Relaxed structures: Cmcm La3TaO7(001) on F-43m BeTe(100)

3 cells of La3TaO7(001) on 8 of BeTe(100), with [100] along [001]; the film is strained by +1.1% and +0.0% in the plane and −0.3% along its normal. The learned potential PET-MAD placed the film on the substrate, for up to three pairs of terminations. DFT then relaxed up to 6 Å on each side of the interface, with the rest of the substrate held and the rest of the film rigid, and the same atoms of each slab alone.

The interface (Be56La45O105Ta15Te56), relaxed in r2SCAN+rVV10:
277
Lattice="-7.983 -7.983 0 3.9915 -11.9745 0 0 0 56" pbc="T T F"
Te -1.99 -11.982 7.582
Te -5.982 -7.99 7.582
Te 2.001 -7.99 7.582
Te -1.99 -3.999 7.582
Be -4.538 -15.964 9.347
Be -3.439 -11.974 9.341
Be -0.546 -11.972 9.347
Be -7.43 -7.983 9.341
Be -4.538 -7.981 9.347
Be 0.553 -7.983 9.341
Be -3.439 -3.991 9.341
Be -0.546 -3.989 9.347
Te -3.992 -17.961 10.593
Te -3.99 -13.966 10.595
Te 0 -13.97 10.593
Te -3.992 -9.978 10.593
Te 0.002 -9.975 10.595
Te -3.99 -5.984 10.595
Te 0 -5.987 10.593
Te 0.002 -1.992 10.595
Be -1.996 -17.935 12.017
Be -1.995 -13.994 12.018
Be -5.987 -13.944 12.017
Be 1.996 -13.944 12.017
Be -5.987 -10.003 12.018
Be -1.996 -9.952 12.017
Be 1.996 -10.003 12.018
Be -1.995 -6.011 12.018
Te -1.996 -15.966 13.42
Te -5.987 -11.975 13.42
Te -1.996 -11.975 13.42
Te 1.996 -11.975 13.42
Te -5.987 -7.983 13.42
Te -1.996 -7.983 13.42
Te 1.996 -7.983 13.42
Te -1.996 -3.991 13.42
Be -3.991 -15.966 14.832
Be -3.991 -11.975 14.832
Be 0 -11.975 14.832
Be -3.991 -7.983 14.832
Be 0 -7.983 14.832
Be -3.991 -3.991 14.832
Be 0 -3.991 14.832
Be 0 0 14.832
Te -3.991 -17.962 16.243
Te -3.991 -13.97 16.243
Te 0 -13.97 16.243
Te -3.991 -9.979 16.243
Te 0 -9.979 16.243
Te -3.991 -5.987 16.243
Te 0 -5.987 16.243
Te 0 -1.996 16.243
Be -1.996 -13.97 17.654
Be -5.987 -9.979 17.654
Be -1.996 -9.979 17.654
Be 1.996 -9.979 17.654
Be -5.987 -5.987 17.654
Be -1.996 -5.987 17.654
Be 1.996 -5.987 17.654
Be -1.996 -1.996 17.654
Te -1.996 -15.966 19.065
Te -5.987 -11.975 19.065
Te -1.996 -11.975 19.065
Te 1.996 -11.975 19.065
Te -5.987 -7.983 19.065
Te -1.996 -7.983 19.065
Te 1.996 -7.983 19.065
Te -1.996 -3.991 19.065
Be -3.991 -15.966 20.476
Be -3.991 -11.975 20.476
Be 0 -11.975 20.476
Be -3.991 -7.983 20.476
Be 0 -7.983 20.476
Be -3.991 -3.991 20.476
Be 0 -3.991 20.476
Be 0 0 20.476
Te -3.985 -17.97 21.893
Te -3.997 -13.971 21.861
Te 0.017 -13.975 21.889
Te -3.995 -9.971 21.889
Te 0.006 -9.977 21.863
Te -3.986 -5.987 21.875
Te -0.004 -5.979 21.896
Te -0.002 -1.995 21.879
Be -2.013 -13.977 23.248
Be -5.965 -13.969 23.28
Be -6.011 -9.97 23.289
Be -1.969 -9.963 23.264
Be 1.975 -9.987 23.278
Be -5.955 -6.005 23.287
Be -2.019 -5.966 23.3
Be -1.965 -2.001 23.309
Te -1.991 -11.977 24.644
Te -1.996 -15.969 24.677
Te -5.986 -11.967 24.708
Te 1.996 -11.973 24.732
Te -5.982 -7.992 24.749
Te -1.984 -7.966 24.704
Te 1.999 -7.991 24.692
Te -1.999 -3.982 24.776
Be -3.982 -16.465 25.944
Be -0.027 -12.477 25.949
Be -3.967 -11.48 25.928
Be -3.999 -19.377 25.983
Be -0.051 -15.404 25.98
Be -3.959 -8.543 25.966
Be 0.015 -7.487 25.973
Be 0.029 -4.521 26.002
Te -3.957 -17.879 27.719
Te -0.307 -13.92 27.698
Te -3.68 -10.041 27.666
Te 0.197 -6.024 27.715
O -4.679 -13.628 30.915
O 1.99 -12.307 30.938
O -3.368 -7.014 30.938
O -1.105 -3.661 30.947
La -3.75 -19.209 31.035
O -3.771 -16.93 30.979
O -1.359 -14.561 30.991
La 0.92 -14.57 31.021
La -2.413 -12.577 30.999
O -2.458 -10.311 31.018
La -4.458 -9.266 31.044
O -6.72 -9.229 30.986
O -0.043 -7.906 30.954
La 2.222 -7.908 30.988
La -1.111 -5.926 31.022
O -0.457 -11.86 32.464
O -5.176 -11.204 32.48
O 1.496 -9.871 32.461
O -5.793 -6.506 32.474
O 0.859 -5.199 32.467
O -3.791 -4.564 32.471
La -2.303 -16.015 32.693
Ta -5.14 -13.189 32.738
Ta 1.52 -11.855 32.749
La -0.972 -9.36 32.688
La 0.336 -2.719 32.692
Ta -3.807 -6.544 32.756
O -5.246 -15.143 33.122
O 1.451 -13.814 33.143
O -3.185 -13.067 33.126
O -1.852 -6.483 33.149
O 3.468 -11.711 33.162
O -3.967 -8.485 33.172
O -3.313 -17.066 34.688
O -1.253 -14.997 34.677
O -5.484 -12.846 34.712
La -1.287 -12.658 34.717
O 1.156 -11.506 34.716
La -4.335 -10.395 34.722
O -1.991 -10.414 34.678
O -6.588 -9.688 34.686
La 2.33 -9.065 34.712
O 0.084 -8.359 34.685
La -6.597 -7.347 34.721
O -4.159 -6.172 34.72
La 0.052 -6.021 34.722
O -0.661 -3.778 34.684
La -2.999 -3.735 34.727
O -5.097 -15.197 36.36
O 1.556 -13.866 36.36
O -3.13 -13.226 36.362
O 3.523 -11.895 36.362
O -3.766 -8.544 36.36
O -1.799 -6.573 36.362
La -2.443 -15.882 36.627
Ta -5.103 -13.222 36.627
Ta 1.55 -11.892 36.627
La -1.112 -9.23 36.627
Ta -3.772 -6.57 36.627
La 0.218 -2.577 36.627
O -0.423 -11.888 36.894
O -5.115 -11.246 36.892
O 1.537 -9.916 36.892
O -5.745 -6.566 36.894
O 0.907 -5.235 36.894
O -3.785 -4.594 36.892
La -3.552 -19.125 38.559
O -3.616 -16.783 38.56
La 0.799 -14.772 38.558
O -1.544 -14.708 38.558
O -4.756 -13.57 38.558
La -2.221 -12.473 38.559
O 1.896 -12.24 38.558
O -2.285 -10.131 38.56
La -4.523 -9.45 38.558
O -6.866 -9.386 38.558
O -0.213 -8.055 38.558
La 2.129 -8.12 38.558
O -3.426 -6.918 38.558
La -0.891 -5.82 38.559
O -0.955 -3.478 38.56
O -0.424 -11.888 40.224
O -5.113 -11.247 40.225
O 1.539 -9.916 40.225
O -5.746 -6.566 40.224
O 0.907 -5.235 40.224
O -3.783 -4.594 40.225
La -2.443 -15.883 40.49
Ta -5.103 -13.223 40.49
Ta 1.55 -11.892 40.49
La -1.112 -9.23 40.49
Ta -3.772 -6.57 40.49
La 0.218 -2.578 40.49
O -5.092 -15.197 40.755
O 1.56 -13.867 40.755
O -3.131 -13.223 40.757
O 3.522 -11.892 40.757
O -3.762 -8.545 40.755
O -1.8 -6.57 40.757
O -3.342 -17.057 42.424
O -1.267 -14.982 42.419
O -5.452 -12.877 42.421
La -1.329 -12.64 42.423
O 1.201 -11.546 42.421
O -2.011 -10.404 42.424
La -4.354 -10.343 42.42
O -6.589 -9.66 42.419
La 2.298 -9.012 42.42
O 0.063 -8.33 42.419
La -6.651 -7.318 42.423
O -4.121 -6.224 42.421
La 0.001 -5.987 42.423
O -0.681 -3.752 42.424
La -3.024 -3.69 42.42
O -5.111 -15.212 44.081
O 1.541 -13.882 44.081
O -3.116 -13.229 44.11
O 3.536 -11.899 44.11
O -3.781 -8.56 44.081
O -1.786 -6.577 44.11
Ta -5.074 -13.254 44.298
Ta 1.578 -11.924 44.298
Ta -3.744 -6.602 44.298
La -2.392 -15.928 44.351
La -1.062 -9.276 44.351
La 0.269 -2.623 44.351
O -0.422 -11.865 44.594
O -5.109 -11.263 44.606
O 1.544 -9.932 44.606
O -5.744 -6.543 44.594
O 0.908 -5.213 44.594
O -3.778 -4.61 44.606
O -4.809 -13.605 46.237
O 1.844 -12.274 46.237
O -3.478 -6.952 46.237
La -3.402 -19.155 46.445
O -3.525 -16.773 46.364
La 0.848 -14.912 46.438
O -1.523 -14.776 46.352
La -2.072 -12.503 46.445
O -2.194 -10.121 46.364
La -4.474 -9.59 46.438
O -6.845 -9.454 46.352
La 2.178 -8.259 46.438
O -0.192 -8.123 46.352
La -0.741 -5.85 46.445
O -0.864 -3.468 46.364
Ta -5.102 -13.243 48.04
Ta 1.551 -11.912 48.04
O -0.466 -11.696 48.029
O -5.275 -11.223 48.003
O 1.378 -9.893 48.003
Ta -3.771 -6.59 48.04
O -5.788 -6.374 48.029
O 0.864 -5.043 48.029
O -3.944 -4.571 48.003
La -2.28 -16.015 48.141
La -0.95 -9.363 48.141
La 0.381 -2.71 48.141
O -3.241 -13.178 48.423
O 3.411 -11.848 48.423
O -1.911 -6.526 48.423
O -5.2 -15.089 48.463
O 1.452 -13.758 48.463
O -3.87 -8.437 48.463
